Relaxed point defects in LuGe6AuTi5Pt5 (Pmm2)

Each is one defect in a periodic cell, named by the atoms that it adds and removes. Nearby atoms may have rearranged, and its site needn't be the most stable one. Unless it was free, the lattice is the bulk crystal's, which may come from another functional.

One interstitial He atom (Au4Ge24HeLu4Pt20Ti20), relaxed in r2SCAN with the lattice free:
73
Lattice="0 8.5263 0 8.508 -4.2632 0 0 12.7895 -18.1033" pbc="T T T"
He 0.01 14.938 -16.518
Au 6.387 8.539 -16.341
Au 2.14 12.803 -16.341
Au 6.387 12.809 -16.341
Au 2.14 17.073 -16.341
Ge 4.264 8.543 -14.828
Ti 2.138 10.674 -14.846
Ti 6.375 10.674 -14.841
Ge 0.01 12.785 -14.809
Ge 4.264 12.806 -14.828
Ti 2.152 14.938 -14.841
Ti 6.39 14.938 -14.846
Ge 0.01 17.09 -14.809
Pt 0.01 10.674 -13.369
Pt 4.261 10.674 -13.377
Pt 0.01 14.938 -13.383
Pt 4.266 14.938 -13.377
Ge 6.392 6.411 -11.901
Ti 0.01 8.539 -11.892
Ti 4.264 8.543 -11.895
Ge 2.136 10.674 -11.901
Ge 6.393 10.674 -11.905
Ti 0.01 12.81 -11.892
Ti 4.264 12.806 -11.895
Ge 2.135 14.938 -11.905
Pt 6.39 4.279 -10.45
Pt 2.138 8.542 -10.45
Pt 6.39 8.544 -10.45
Pt 2.138 12.807 -10.45
Ge 4.264 4.28 -8.969
Ti 2.137 6.411 -8.967
Ti 6.39 6.411 -8.968
Ge 0.01 8.543 -8.969
Ge 4.264 8.543 -8.969
Ti 2.137 10.674 -8.968
Ti 6.391 10.674 -8.967
Ge 0.01 12.806 -8.969
Pt 0.01 6.411 -7.52
Pt 4.264 6.411 -7.52
Pt 0.01 10.674 -7.521
Pt 4.264 10.674 -7.52
Ge 6.391 2.148 -6.038
Ti 0.01 4.28 -6.039
Ti 4.264 4.28 -6.038
Ge 2.137 6.411 -6.038
Ge 6.391 6.411 -6.039
Ti 0.01 8.543 -6.039
Ti 4.264 8.543 -6.038
Ge 2.137 10.674 -6.039
Pt 2.136 4.279 -4.594
Pt 6.391 4.28 -4.594
Pt 2.136 8.543 -4.594
Pt 6.391 8.542 -4.594
Ti 2.138 2.148 -3.094
Ti 6.395 2.148 -3.096
Ge 0.01 4.276 -3.118
Ge 4.264 4.28 -3.119
Ti 2.132 6.411 -3.096
Ti 6.389 6.411 -3.094
Ge 0.01 8.547 -3.118
Ge 4.264 8.543 -3.119
Pt 0.01 2.148 -1.674
Pt 4.269 2.148 -1.682
Pt 0.01 6.411 -1.681
Pt 4.259 6.411 -1.682
Ge 6.363 -2.115 -0.076
Ge 2.165 2.148 -0.076
Lu 0.01 0.006 -0.005
Lu 4.264 0.017 0
Ge 6.387 2.148 -0.037
Lu 0.01 4.291 -0.005
Lu 4.264 4.28 0
Ge 2.141 6.411 -0.037
